Relaxed point defects in SbLiCu2O4 (C2/c)

Each is one defect in a periodic cell, named by the atoms that it adds and removes. Nearby atoms may have rearranged, and its site needn't be the most stable one. Unless it was free, the lattice is the bulk crystal's, which may come from another functional.

Sb in place of one O atom (Cu20Li10O39Sb11, charge +1), loosely relaxed in r2SCAN:
80
Lattice="-7.487 -3.0954 4.9595 3.0491 -3.0954 10.1519 -6.0077 9.2863 -0.0776" pbc="T T T"
Cu -3.338 2.289 1.102
Li -6.351 6.891 1.133
O -1.608 -0.592 1.822
O -1.636 2.291 1.753
O -5.854 3.81 3.126
O -5.853 0.871 3.203
O -5.819 7.038 3.156
Li -2.07 2.368 3.573
Cu -10.095 7.004 3.576
Sb -7.087 2.263 3.7
Li -7.105 5.511 3.68
Sb -1.089 -0.912 3.75
Cu -4.171 0.649 3.814
Cu -4.159 4.082 3.809
O -8.38 0.892 4.113
O -8.348 3.786 4.248
O -8.374 7.033 4.151
O -2.381 0.622 4.345
O -2.429 4.02 4.329
O -6.605 2.476 5.636
O -6.565 5.383 5.636
O -12.588 5.614 5.552
O -0.591 -0.641 5.688
O -6.637 -0.738 5.754
Li -8.138 0.745 5.99
Cu -10.826 5.492 6.1
Sb -7.837 -2.17 6.202
Cu -4.83 2.326 6.214
Cu -10.857 2.424 6.207
Sb -7.852 4.059 6.203
Li -1.819 -2.396 6.26
Sb -1.854 0.86 6.294
Li -1.864 3.838 6.298
Cu -4.865 5.46 6.277
Cu -4.92 -0.681 6.367
O -9.113 5.444 6.647
O -3.078 2.266 6.749
O -9.095 2.516 6.731
O -3.124 -0.629 6.88
O -3.105 5.589 6.874
O -7.28 -2.491 8.143
O -7.332 3.989 8.104
O -1.324 0.658 8.218
O -1.269 -2.207 8.257
Sb -5.674 1.147 8.549
Cu -5.415 -2.608 8.591
Sb -8.502 2.186 8.732
Cu -11.569 3.871 8.701
Cu -5.561 4.052 8.701
Li -8.495 5.515 8.729
Sb -2.55 -0.894 8.813
Li -2.486 2.472 8.825
Sb -2.563 5.373 8.796
Cu 0.435 -2.296 8.866
Cu -6.894 -0.748 9.201
O -3.775 -2.278 9.314
O -9.795 3.721 9.291
O -3.824 4.02 9.304
O -3.751 0.674 9.388
O 2.191 -2.37 9.466
O -2.039 -3.913 10.836
O -8.044 -0.859 10.809
O -2.052 -0.651 10.754
O -2.029 2.28 10.82
O -8.083 2.471 10.776
Cu -6.303 -3.875 11.21
Cu -6.295 2.323 11.213
Sb -9.319 4.004 11.228
Li -3.326 -2.407 11.325
Sb -3.271 0.905 11.331
Cu -0.328 -3.825 11.411
Cu -6.365 -0.707 11.592
O -4.584 -3.92 11.788
O -4.57 2.267 11.755
O -4.534 -0.605 11.919
O -8.822 3.814 13.198
O -8.79 0.898 13.276
Cu -7.041 -2.285 13.69
Li -4.089 -3.739 13.789
Cu -7.065 0.813 13.834

Sb in place of one O atom (Cu20Li10O39Sb11, charge +3), loosely relaxed in r2SCAN:
80
Lattice="-7.487 -3.0954 4.9595 3.0491 -3.0954 10.1519 -6.0077 9.2863 -0.0776" pbc="T T T"
Cu -3.338 2.344 0.999
Li -6.325 6.9 1.174
O -1.661 2.302 1.704
O -1.608 -0.577 1.846
O -5.89 3.805 3.123
O -5.855 0.862 3.172
O -5.799 7.089 3.18
Li -2.28 2.332 3.466
Cu -10.087 7.029 3.614
Sb -7.098 2.243 3.668
Li -7.117 5.518 3.696
Sb -1.084 -0.878 3.766
Cu -4.203 0.586 3.835
Cu -4.227 4.123 3.869
O -8.378 0.869 4.096
O -8.359 7.053 4.185
O -8.357 3.745 4.28
O -2.408 0.626 4.362
O -2.499 3.959 4.369
O -6.563 2.451 5.607
O -12.576 5.627 5.578
O -0.569 -0.6 5.695
O -6.566 5.328 5.711
O -6.622 -0.728 5.795
Li -8.146 0.714 5.967
Cu -4.721 2.497 5.986
Cu -10.815 5.417 6.142
Sb -7.842 -2.163 6.225
Sb -7.84 3.971 6.223
Li -1.824 -2.454 6.265
Cu -4.879 -0.722 6.309
Sb -1.829 0.882 6.278
Cu -10.832 2.342 6.256
Cu -4.844 5.434 6.277
Li -1.852 3.843 6.374
O -9.102 5.33 6.73
O -3.073 2.269 6.773
O -9.051 2.393 6.786
O -3.105 -0.626 6.858
O -3.093 5.58 6.893
O -7.27 3.716 8.142
O -7.346 -2.344 8.191
O -1.316 0.661 8.202
Sb -5.36 1.222 8.224
O -1.28 -2.254 8.274
Cu -5.569 -2.278 8.746
Cu -11.56 3.839 8.714
Cu -5.527 3.868 8.745
Li -8.583 5.484 8.728
Sb -2.534 -0.903 8.784
Sb -8.555 2.095 8.788
Cu 0.43 -2.28 8.885
Li -2.365 2.485 8.882
Cu -7.165 -0.204 9.129
O -3.843 -2.215 9.281
O -3.77 0.687 9.348
O -9.787 3.673 9.29
O -3.807 3.989 9.318
O 2.187 -2.385 9.482
O -2.074 -0.628 10.716
O -2.028 -3.933 10.798
O -8.042 -0.797 10.801
O -2.007 2.264 10.843
O -8.067 2.446 10.762
Cu -6.288 -3.853 11.213
Sb -9.304 3.993 11.231
Li -3.309 -2.412 11.308
Sb -3.287 0.917 11.331
Cu -6.297 2.326 11.268
Cu -0.328 -3.828 11.417
Cu -6.332 -0.778 11.458
O -4.57 -3.927 11.769
O -4.565 2.284 11.767
O -4.54 -0.614 11.879
O -8.81 3.819 13.203
O -8.773 0.92 13.301
Cu -7.036 -2.306 13.682
Li -4.087 -3.747 13.766
Sb -10.041 2.288 13.781
Cu -7.058 0.83 13.864

Sb in place of one O atom (Cu20Li10O39Sb11, charge -1), loosely relaxed in r2SCAN:
80
Lattice="-7.487 -3.0954 4.9595 3.0491 -3.0954 10.1519 -6.0077 9.2863 -0.0776" pbc="T T T"
Cu -3.333 2.397 1.181
Cu -3.461 5.474 1.245
Li -6.442 6.904 1.181
O -1.576 -0.666 1.844
O -1.623 2.273 1.754
O -5.937 3.757 3.126
O -5.874 0.887 3.168
O -5.969 6.778 3.193
Cu -10.108 7.022 3.623
Sb -7.162 2.216 3.675
Li -1.427 2.452 3.747
Cu -4.189 3.945 3.723
Li -7.315 5.514 3.664
Sb -0.978 -0.91 3.808
Cu -4.179 0.788 3.842
Cu -4.281 6.619 3.846
O -8.441 0.875 4.171
O -8.393 7.124 4.232
O -8.428 3.747 4.26
O -2.459 3.997 4.28
O -2.414 0.705 4.392
O -12.588 5.457 5.436
O -6.582 -0.704 5.525
O -6.66 2.447 5.629
O -6.631 5.349 5.712
Cu -10.783 5.4 5.776
O -0.698 -0.696 5.944
Cu -4.9 -0.614 6.219
Li -7.89 0.686 6.174
Cu -4.896 2.296 6.207
Sb -7.879 3.981 6.194
Li -1.851 -2.356 6.288
Sb -7.714 -2.146 6.281
Sb -1.913 0.879 6.31
Li -1.93 3.765 6.295
Cu -4.903 5.432 6.251
Cu 1.085 -0.776 6.484
O -9.14 5.389 6.627
O -3.191 2.244 6.814
O -9.179 2.511 6.79
O -3.151 5.582 6.85
O -3.179 -0.629 6.935
O -7.396 0.899 8.204
O -7.407 3.803 8.162
Cu -10.483 5.491 8.157
O -1.216 -2.149 8.325
O -1.414 0.726 8.284
Sb -6.227 -2.197 8.682
Sb -8.652 2.233 8.726
Cu -5.616 3.833 8.677
Sb -2.568 -0.859 8.848
Cu -5.682 0.706 8.84
Cu 0.369 0.836 8.804
Li -2.648 2.428 8.794
Sb -2.638 5.299 8.781
Cu 0.499 -2.157 8.903
Li -7.991 5.589 8.978
O -9.928 3.747 9.317
O -3.914 3.941 9.259
O -3.676 -2.289 9.415
O -3.895 0.625 9.417
O 2.221 -2.406 9.511
O -8.145 2.458 10.659
O -8.169 -0.807 10.809
O -2.06 -0.571 10.797
O -2.13 2.286 10.808
O -2.015 -3.972 10.917
Cu -6.385 2.286 11.215
Sb -3.368 0.916 11.332
Sb -9.36 4.002 11.267
Li -3.291 -2.4 11.36
Cu -6.427 -0.72 11.364
Cu -0.294 -3.924 11.53
O -4.607 -3.913 11.822
O -4.679 2.236 11.807
O -4.629 -0.632 11.896
O -8.866 0.845 13.194
O -8.824 3.726 13.167
Li -4.104 -3.755 13.83
Cu -7.149 0.762 13.804

Sb in place of one O atom (Cu20Li10O39Sb11, charge +2, atomic moments summing to 0.9 μB), loosely relaxed in r2SCAN:
80
Lattice="-7.487 -3.0954 4.9595 3.0491 -3.0954 10.1519 -6.0077 9.2863 -0.0776" pbc="T T T"
Cu -3.337 2.297 1.059
Li -6.343 6.898 1.146
O -1.645 2.293 1.731
O -1.609 -0.584 1.831
O -5.869 3.811 3.132
O -5.852 0.87 3.191
O -5.808 7.065 3.166
Li -2.181 2.359 3.517
Cu -10.089 7.008 3.585
Sb -7.093 2.254 3.687
Li -7.107 5.516 3.69
Sb -1.087 -0.896 3.755
Cu -4.183 0.625 3.827
Cu -4.19 4.09 3.848
O -8.377 0.879 4.106
O -8.368 7.044 4.164
O -8.35 3.772 4.257
O -2.46 3.992 4.35
O -2.387 0.629 4.353
O -6.597 2.465 5.63
O -12.586 5.617 5.556
O -0.578 -0.61 5.688
O -6.565 5.369 5.659
O -6.634 -0.731 5.776
Li -8.139 0.737 5.984
Cu -10.825 5.468 6.116
Sb -7.839 -2.17 6.2
Cu -4.81 2.341 6.158
Cu -10.848 2.409 6.212
Sb -7.854 4.037 6.209
Li -1.821 -2.413 6.263
Sb -1.847 0.873 6.293
Li -1.871 3.839 6.32
Cu -4.855 5.463 6.266
Cu -4.911 -0.678 6.362
O -9.084 2.484 6.74
O -9.112 5.412 6.678
O -3.089 2.262 6.766
O -3.119 -0.623 6.874
O -3.099 5.584 6.877
O -7.309 3.918 8.111
O -7.294 -2.441 8.151
O -1.318 0.663 8.214
O -1.268 -2.217 8.258
Sb -5.582 1.184 8.523
Cu -5.457 -2.518 8.628
Sb -8.532 2.148 8.748
Cu -11.562 3.87 8.704
Cu -5.544 3.95 8.681
Li -8.503 5.501 8.727
Sb -2.544 -0.894 8.801
Cu 0.44 -2.263 8.859
Li -2.437 2.473 8.851
Cu -6.974 -0.65 9.177
O -3.794 -2.259 9.301
O -9.791 3.704 9.287
O -3.822 4.008 9.3
O -3.749 0.685 9.382
O 2.189 -2.377 9.463
O -2.059 -0.646 10.741
O -2.03 -3.918 10.82
O -8.053 -0.815 10.823
O -2.023 2.281 10.831
O -8.072 2.459 10.769
Cu -6.295 -3.88 11.212
Cu -6.29 2.314 11.216
Sb -9.306 3.997 11.22
Li -3.319 -2.407 11.316
Sb -3.269 0.909 11.336
Cu -0.334 -3.81 11.432
Cu -6.361 -0.706 11.56
O -4.575 -3.928 11.776
O -4.568 2.271 11.752
O -4.539 -0.604 11.905
O -8.815 3.812 13.195
O -8.783 0.901 13.282
Cu -7.037 -2.291 13.692
Li -4.083 -3.739 13.774
Cu -7.063 0.812 13.846
Sb -10.044 2.277 13.761

Sb in place of one Li atom (Cu20Li9O40Sb11, charge +2), loosely relaxed in r2SCAN:
80
Lattice="-7.487 -3.0954 4.9595 3.0491 -3.0954 10.1519 -6.0077 9.2863 -0.0776" pbc="T T T"
Cu -3.405 2.157 1.215
Li -6.387 6.818 1.166
Sb -0.376 0.599 1.258
O -1.62 2.079 1.715
O -1.671 -0.776 1.865
O -5.832 3.807 3.083
O -5.864 7.017 3.193
O -5.862 0.875 3.259
Sb -7.072 2.319 3.628
Cu -4.075 3.931 3.685
Li -7.121 5.518 3.66
Cu -10.126 6.944 3.657
Sb -1.128 -0.945 3.831
Cu -4.12 0.786 3.773
Cu -4.153 6.981 3.799
Li -1.15 2.351 3.903
O -8.363 0.888 4.099
O -2.343 3.969 4.23
O -8.41 6.997 4.241
O -2.354 0.629 4.345
O -8.369 3.762 4.287
O -12.585 5.406 5.531
O -6.544 2.579 5.598
O -0.607 -0.671 5.746
O -6.581 5.43 5.694
O -6.602 -1.037 5.757
Cu -4.767 2.473 6.145
Cu -10.825 5.391 6.139
Sb -7.837 0.597 6.228
Sb -7.845 4.101 6.222
Li -1.841 -2.355 6.337
Cu -4.817 -0.973 6.256
Sb -1.858 0.871 6.301
Cu -10.919 2.469 6.274
Li -1.796 3.748 6.283
Cu -4.862 5.459 6.275
O -3.087 2.265 6.777
O -9.146 2.565 6.838
O -9.121 5.416 6.76
O -3.097 5.553 6.841
O -3.096 -0.663 6.869
O -7.354 -2.522 8.144
O -1.342 0.644 8.23
O -7.326 3.758 8.156
O -1.326 -2.253 8.338
O -7.341 0.882 8.364
Cu -5.581 -2.36 8.716
Cu -5.56 3.864 8.719
Sb -2.588 -0.887 8.815
Sb -8.625 2.322 8.81
Li -2.556 2.392 8.782
Sb -2.578 5.246 8.754
Li -8.623 5.558 8.777
Cu 0.387 -2.375 8.92
Cu -5.608 0.794 8.942
O -3.876 -2.223 9.322
O -9.871 3.81 9.348
O -3.839 3.904 9.288
O -3.815 0.668 9.364
O 2.16 -2.527 9.484
O -8.06 -0.886 10.738
O -8.081 2.501 10.71
O -2.082 -0.645 10.759
O -2.047 2.279 10.786
O -2.1 -3.899 10.854
Cu -6.331 -3.867 11.287
Li -3.372 -2.387 11.312
Cu -6.342 -0.777 11.321
Sb -3.3 0.92 11.283
Cu -6.305 2.338 11.252
Sb -9.351 4.021 11.297
Cu -0.388 -3.892 11.438
O -4.585 2.244 11.821
O -4.614 -3.917 11.877
O -4.568 -0.613 11.88
O -8.778 0.828 13.21
O -8.845 3.745 13.231
Cu -7.039 -2.319 13.639
Li -4.04 -3.817 13.75
Cu -7.071 0.796 13.828

Sb in place of one Cu atom (Cu19Li10O40Sb11, charge +2), loosely relaxed in r2SCAN:
80
Lattice="-7.487 -3.0954 4.9595 3.0491 -3.0954 10.1519 -6.0077 9.2863 -0.0776" pbc="T T T"
Cu -3.35 2.285 1.159
Li -6.358 6.865 1.152
Cu -3.382 5.398 1.26
O -1.624 2.213 1.733
O -1.602 -0.666 1.814
O -5.858 3.751 3.122
O -5.838 0.852 3.194
O -5.856 7.004 3.199
Cu -10.116 6.961 3.613
Sb -1.127 -0.93 3.75
Sb -7.099 2.213 3.705
Li -1.308 2.431 3.684
Cu -4.097 3.909 3.685
Li -7.118 5.488 3.707
Cu -4.119 0.758 3.775
Cu -4.148 6.858 3.793
O -8.369 0.846 4.175
O -8.399 7.018 4.208
O -2.342 0.643 4.327
O -8.366 3.733 4.279
O -2.38 3.949 4.269
O -12.591 5.53 5.529
O -6.592 2.435 5.642
O -6.578 -0.855 5.717
O -0.586 -0.651 5.696
O -6.594 5.333 5.721
Cu -10.812 5.36 6.038
Sb -7.832 -2.234 6.186
Li -7.864 0.664 6.193
Cu -4.831 2.305 6.217
Sb -7.851 3.96 6.218
Li -1.893 -2.457 6.276
Cu -4.852 -0.744 6.253
Sb -1.866 0.873 6.274
Li -1.903 3.785 6.261
Cu -4.876 5.421 6.291
O -9.129 5.309 6.712
O -3.11 2.24 6.789
O -9.099 2.423 6.788
O -3.107 5.549 6.848
O -3.096 -0.651 6.867
O -7.287 -2.512 8.143
O -1.313 0.656 8.215
O -7.334 0.816 8.235
O -7.324 3.718 8.157
O -1.326 -2.266 8.303
Sb -8.592 2.206 8.724
Cu -5.554 3.853 8.705
Li -8.599 5.478 8.705
Sb -2.536 -0.869 8.797
Cu -5.599 0.772 8.77
Li -2.552 2.433 8.804
Sb -2.583 5.307 8.787
Cu 0.395 -2.354 8.889
O -3.881 -2.229 9.227
O -9.852 3.728 9.298
O -3.837 3.931 9.283
O 2.167 -2.456 9.447
O -3.841 0.616 9.382
Sb -5.826 -1.831 9.538
O -8.055 -0.873 10.737
O -8.072 2.432 10.663
O -2.045 -3.962 10.799
O -2.084 -0.677 10.753
O -2.046 2.231 10.803
Cu -6.301 -3.919 11.202
Sb -9.322 3.966 11.23
Sb -3.315 0.896 11.34
Cu -6.312 2.315 11.251
Cu -0.322 -3.882 11.386
Li -3.093 -2.435 11.413
Cu -6.507 -0.445 11.708
O -4.581 -3.934 11.78
O -4.589 2.255 11.805
O -4.61 -0.603 11.923
O -8.794 0.852 13.242
O -8.826 3.748 13.171
Li -4.067 -3.77 13.836
Cu -7.045 -2.281 13.777
Cu -7.096 0.8 13.891

Sb in place of one Cu atom (Cu19Li10O40Sb11, charge +1, atomic moments summing to 0.8 μB), loosely relaxed in r2SCAN:
80
Lattice="-7.487 -3.0954 4.9595 3.0491 -3.0954 10.1519 -6.0077 9.2863 -0.0776" pbc="T T T"
Cu -3.349 2.288 1.169
Li -6.365 6.865 1.156
Cu -3.383 5.429 1.255
O -1.623 2.22 1.733
O -1.609 -0.676 1.809
O -5.859 3.753 3.121
O -5.844 0.851 3.198
O -5.864 6.995 3.195
Cu -10.115 6.937 3.618
Sb -7.101 2.218 3.702
Li -1.293 2.442 3.686
Cu -4.105 3.909 3.701
Li -7.12 5.486 3.699
Sb -1.125 -0.93 3.756
Cu -4.126 0.77 3.779
Cu -4.154 6.875 3.803
O -8.366 0.85 4.185
O -8.4 7.011 4.196
O -2.35 0.649 4.319
O -8.366 3.741 4.274
O -2.383 3.955 4.269
O -12.596 5.522 5.531
O -6.594 2.445 5.639
O -6.584 -0.859 5.712
O -0.632 -0.684 5.707
O -6.594 5.34 5.709
Cu -10.815 5.363 6.042
Sb -7.839 -2.236 6.191
Li -7.86 0.671 6.201
Cu -4.834 2.305 6.224
Sb -7.851 3.975 6.217
Li -1.878 -2.436 6.277
Cu -4.866 -0.737 6.282
Sb -1.862 0.863 6.268
Li -1.905 3.782 6.26
Cu -4.874 5.427 6.285
O -9.126 5.33 6.706
O -3.107 2.234 6.784
O -9.105 2.448 6.778
O -3.103 -0.647 6.875
O -3.103 5.527 6.851
O -7.317 -2.529 8.125
O -1.301 0.652 8.21
O -7.346 0.859 8.223
O -7.333 3.746 8.156
O -1.318 -2.26 8.303
Sb -8.596 2.218 8.721
Cu -5.559 3.849 8.709
Li -8.587 5.484 8.712
Sb -2.531 -0.862 8.805
Cu -5.586 0.759 8.755
Li -2.564 2.414 8.803
Sb -2.585 5.293 8.786
Cu 0.406 -2.358 8.876
O -3.826 -2.242 9.253
O -9.856 3.733 9.305
O -3.84 3.925 9.29
O 2.173 -2.462 9.449
O -3.793 0.657 9.378
Sb -5.807 -1.839 9.494
O -8.068 -0.87 10.735
O -8.077 2.436 10.666
O -2.046 -3.969 10.81
O -2.075 -0.675 10.766
O -2.046 2.244 10.814
Cu -6.3 -3.898 11.195
Cu -6.312 2.306 11.242
Sb -9.329 3.963 11.244
Sb -3.31 0.895 11.33
Cu -0.319 -3.895 11.371
Li -3.124 -2.45 11.414
Cu -6.497 -0.475 11.673
O -4.57 -3.96 11.821
O -4.588 2.252 11.807
O -4.606 -0.6 11.925
O -8.801 0.834 13.246
O -8.821 3.726 13.185
Li -4.066 -3.78 13.842
Cu -7.034 -2.29 13.762
Cu -7.095 0.789 13.875

One interstitial Cu atom (Cu41Li20O80Sb20, charge +1), loosely relaxed in r2SCAN:
161
Lattice="10.5361 6.1909 5.1924 -1.4793 12.3817 5.0371 -8.9663 -3.0954 9.9966" pbc="T T T"
Sb -0.364 0.831 1.269
O 0.149 0.636 3.205
O 0.144 6.832 3.192
O 6.149 3.751 3.277
O 0.175 3.957 3.343
Li -1.083 2.408 3.815
Sb -1.113 5.324 3.801
Cu 1.913 6.964 3.76
Li -1.115 8.621 3.786
Li 4.909 5.521 3.858
Cu 1.871 3.885 4.013
O -2.361 3.94 4.258
O 3.631 7.033 4.335
O -2.361 0.631 4.358
O 3.665 3.755 4.448
O -0.593 5.548 5.729
O -0.597 11.707 5.715
O -0.584 2.238 5.803
O -0.588 8.438 5.794
O 5.362 8.615 5.799
O 5.427 5.355 5.883
Cu -4.874 -0.775 6.312
Sb -1.85 0.877 6.302
Li -1.847 3.762 6.299
Cu 1.176 5.411 6.306
Li 4.111 6.869 6.347
Sb -1.849 7.08 6.309
Li -1.849 9.953 6.298
Cu 1.171 11.6 6.291
Cu 1.14 2.323 6.385
Sb 4.174 3.986 6.388
Cu 1.127 8.515 6.39
Sb 4.146 10.169 6.369
Cu 7.142 5.423 6.478
Cu 7.033 8.214 6.53
O -3.111 2.245 6.791
O -3.111 8.442 6.803
O 2.9 5.342 6.878
O -3.096 5.543 6.868
O 2.886 11.531 6.878
O -3.095 11.695 6.881
O 8.825 8.307 7.03
O 2.895 8.64 6.953
O -1.333 0.646 8.241
O -1.329 6.839 8.245
O 4.679 3.747 8.327
O -1.319 3.942 8.311
O 4.678 9.934 8.308
O -1.319 10.128 8.321
O 4.684 7.043 8.394
O 4.686 13.238 8.396
Cu -5.562 3.881 8.725
Cu -5.602 0.784 8.81
Li -2.581 2.421 8.811
Sb -2.582 5.302 8.811
Cu -5.61 6.969 8.808
Cu 0.441 6.968 8.809
Li -2.585 8.608 8.818
Sb -2.585 11.481 8.831
Cu 0.441 13.144 8.809
Cu 0.401 3.875 8.895
Li 3.423 5.523 8.896
Sb 3.424 8.407 8.891
Cu 0.402 10.062 8.898
Cu 6.448 10.054 8.874
Li 3.425 11.72 8.885
Sb 3.426 14.601 8.899
Cu 6.44 16.256 8.878
Cu 6.41 6.965 8.96
Cu 6.404 13.166 8.979
O -3.843 3.94 9.311
O -3.85 10.121 9.325
O -3.84 0.649 9.388
O -3.842 6.834 9.375
O 2.161 7.046 9.393
O 2.159 13.24 9.39
O 2.168 3.749 9.466
O 2.175 9.947 9.456
O 8.158 16.332 9.467
O 8.172 13.036 9.554
O -8.059 2.47 10.669
O -8.048 -0.913 10.766
O -2.057 2.245 10.828
O -2.078 5.546 10.751
O -2.071 8.433 10.833
O 3.937 8.653 10.833
O -2.072 11.728 10.768
O 3.942 14.836 10.84
O 3.943 5.348 10.918
O 3.952 11.553 10.901
Cu -6.248 2.47 11.178
Cu -6.321 8.515 11.246
Cu -6.281 -0.965 11.272
Sb -3.323 0.888 11.328
Li -3.304 3.773 11.333
Cu -6.349 5.414 11.322
Cu -0.305 5.422 11.32
Sb -3.346 7.074 11.315
Li -3.331 9.954 11.341
Cu -0.301 11.608 11.329
Cu -0.341 2.32 11.411
Sb 2.68 3.983 11.407
Li 2.681 6.866 11.406
Cu -0.342 8.517 11.396
Cu 5.704 8.516 11.406
Sb 2.689 10.191 11.39
Li 2.684 13.07 11.41
Cu 5.707 14.7 11.411
Li -8.323 0.751 11.543
Cu 5.67 11.619 11.493
O -4.571 2.262 11.832
O -4.602 8.439 11.824
O 1.416 5.343 11.908
O -4.586 5.535 11.896
O 1.422 11.543 11.905
O -4.583 11.731 11.911
O 1.434 8.66 11.968
O 1.432 14.838 11.989
O -2.84 6.844 13.253
O -8.815 7.035 13.268
O 3.204 9.959 13.341
O 3.188 3.743 13.355
O -2.797 3.953 13.361
O 3.202 7.045 13.448
O -2.806 10.132 13.357
O 3.204 13.238 13.427
Cu -1.034 6.971 13.628
Sb -4.077 5.305 13.841
Li -4.08 8.614 13.843
Cu -7.058 10.065 13.774
Cu -1.042 13.161 13.841
Cu -1.081 3.871 13.948
Li 1.963 5.502 13.917
Cu -7.094 6.968 13.851
Sb 1.964 8.442 13.898
Cu -1.083 10.072 13.929
Sb -4.067 11.498 13.851
Li 1.942 11.727 13.914
Sb 1.941 14.598 13.93
Cu 4.966 16.243 13.938
O 0.675 7.044 14.297
O -5.336 10.14 14.348
O -5.325 6.838 14.421
O 0.678 13.234 14.425
O 0.688 3.747 14.52
O 0.684 9.922 14.513
O -3.554 11.735 15.792
O -3.578 8.451 15.864
O 2.465 11.549 15.932
O 2.447 14.832 15.874
Cu -0.314 6.862 15.997
Li -4.823 9.964 16.371
Sb 1.202 10.204 16.447
Cu -1.788 11.613 16.366
Li 1.2 13.073 16.441
Cu -1.909 8.672 16.528
O -6.042 11.727 16.946
O -0.09 8.684 17.038
O -0.066 11.554 16.951
O -0.055 14.834 17.019
Sb 0.458 14.59 18.954

One interstitial Li atom (Cu40Li21O80Sb20, charge +1), loosely relaxed in r2SCAN:
161
Lattice="10.5361 6.1909 5.1924 -1.4793 12.3817 5.0371 -8.9663 -3.0954 9.9966" pbc="T T T"
Sb -0.373 0.858 1.258
O 0.142 0.657 3.197
O 0.143 6.822 3.19
O 6.147 3.751 3.278
O 0.179 3.956 3.336
Li -1.09 2.41 3.795
Sb -1.115 5.32 3.797
Cu 1.913 6.966 3.76
Li -1.113 8.619 3.786
Li 4.903 5.521 3.861
Cu 1.858 3.877 4.057
O -2.359 0.646 4.349
O -2.364 3.936 4.251
O 3.63 7.039 4.342
O 3.661 3.751 4.455
O -0.593 5.545 5.725
O -0.601 11.721 5.72
O -0.585 2.244 5.798
O -0.586 8.437 5.794
O 5.38 8.621 5.801
O 5.424 5.353 5.886
Cu -4.876 -0.772 6.31
Sb -1.852 0.883 6.296
Li -1.849 3.764 6.296
Cu 1.175 5.407 6.307
Sb -1.848 7.079 6.304
Li -1.85 9.959 6.295
Cu 1.168 11.613 6.295
Cu 1.137 2.327 6.386
Sb 4.174 3.981 6.394
Li 4.116 6.868 6.354
Cu 1.13 8.514 6.39
Sb 4.154 10.168 6.377
Cu 7.139 5.437 6.476
Cu 7.071 8.25 6.487
O -3.114 2.248 6.788
O -3.11 8.442 6.797
O 2.899 5.338 6.881
O -3.099 5.543 6.865
O 8.856 8.383 6.938
O 2.885 11.529 6.884
O -3.101 11.723 6.875
O 2.899 8.64 6.954
O -1.336 0.649 8.236
O -1.334 6.839 8.241
O 4.676 3.742 8.333
O -1.323 3.944 8.311
O 4.671 9.931 8.319
O -1.32 10.139 8.315
O 4.681 7.04 8.399
O 4.684 13.234 8.402
Cu -5.571 3.868 8.73
Cu -5.608 0.777 8.812
Li -2.584 2.421 8.809
Sb -2.588 5.303 8.809
Cu -5.615 6.965 8.81
Cu 0.436 6.965 8.81
Li -2.587 8.616 8.814
Sb -2.585 11.494 8.82
Cu 0.437 13.149 8.798
Cu 0.397 3.874 8.898
Li 3.42 5.519 8.9
Sb 3.417 8.401 8.896
Cu 0.399 10.067 8.9
Cu 6.438 10.055 8.89
Li 3.418 11.715 8.893
Sb 3.423 14.598 8.901
Cu 6.44 16.256 8.878
Cu 6.41 6.975 8.955
Cu 6.403 13.159 8.979
O -3.849 3.94 9.308
O -3.849 10.133 9.317
O -3.842 0.647 9.387
O -3.847 6.834 9.375
O 2.155 7.04 9.396
O 2.152 13.239 9.389
O 2.164 3.744 9.47
O 2.168 9.938 9.468
O 8.174 13.033 9.548
O 8.158 16.329 9.466
O -8.056 2.461 10.674
O -2.081 5.544 10.75
O -8.028 -0.908 10.763
O -2.056 2.241 10.826
O -2.075 8.435 10.829
O 3.929 8.643 10.841
O -2.075 11.736 10.759
O 3.941 14.831 10.843
O 3.94 5.345 10.922
O 3.943 11.54 10.911
Cu -6.25 -1.024 11.228
Cu -6.233 2.511 11.154
Cu -6.322 8.511 11.247
Sb -3.328 0.885 11.327
Li -3.302 3.772 11.333
Cu -6.353 5.405 11.33
Cu -0.31 5.418 11.325
Sb -3.347 7.074 11.315
Li -3.333 9.958 11.335
Cu -0.307 11.605 11.33
Cu -0.34 2.316 11.413
Sb 2.677 3.98 11.411
Li 2.676 6.861 11.412
Cu -0.35 8.513 11.4
Cu 5.699 8.513 11.408
Sb 2.68 10.178 11.405
Li 2.677 13.061 11.413
Cu 5.706 14.696 11.409
Cu 5.665 11.61 11.492
Li -8.126 0.747 11.599
O -4.57 2.263 11.831
O -4.603 8.439 11.825
O 1.412 5.34 11.912
O -4.588 5.538 11.901
O 1.415 11.534 11.911
O -4.584 11.735 11.904
O 1.421 8.643 11.98
O 1.429 14.833 11.994
O -2.831 6.841 13.252
O -8.813 7.035 13.275
O 3.188 3.743 13.358
O -2.801 3.951 13.362
O 3.192 9.937 13.353
O -2.807 10.134 13.353
O 3.198 13.23 13.432
O 3.193 7.033 13.455
Cu -1.022 6.952 13.634
Sb -4.073 5.308 13.845
Li -4.074 8.615 13.847
Cu -7.061 10.07 13.786
Sb -4.069 11.499 13.845
Cu -1.046 13.157 13.841
Cu -1.082 3.871 13.94
Li 1.945 5.504 13.923
Cu -7.09 6.97 13.857
Sb 1.941 8.416 13.909
Cu -1.086 10.074 13.93
Li 1.937 11.716 13.921
Sb 1.936 14.591 13.936
Cu 4.964 16.248 13.938
O -5.319 6.844 14.427
O 0.649 7.051 14.373
O -5.335 10.14 14.35
O 0.672 13.227 14.43
O 0.689 3.749 14.509
O 0.681 9.919 14.515
O -3.554 11.736 15.789
O -3.568 8.451 15.875
O 2.461 11.535 15.941
O 2.445 14.827 15.878
Li -0.063 6.944 16.089
Li -4.806 9.966 16.375
Sb 1.196 10.186 16.447
Cu -1.79 11.603 16.365
Li 1.197 13.062 16.448
Cu -1.915 8.71 16.568
O -6.035 11.719 16.946
O -0.087 8.65 17.029
O -0.07 11.536 16.955
O -0.054 14.829 17.024
Sb 0.46 14.59 18.962
